Relaxed crystal structures

NdScGe (I4/mmm), relaxed in r2SCAN:
{"group": "I4/mmm", "cell": {"a": 4.317, "c": 15.999}, "sites": [["Nd", "4e", 0, 0, 0.1773], ["Sc", "4c", 0, 0.5, 0], ["Ge", "4e", 0, 0, 0.3782]]}
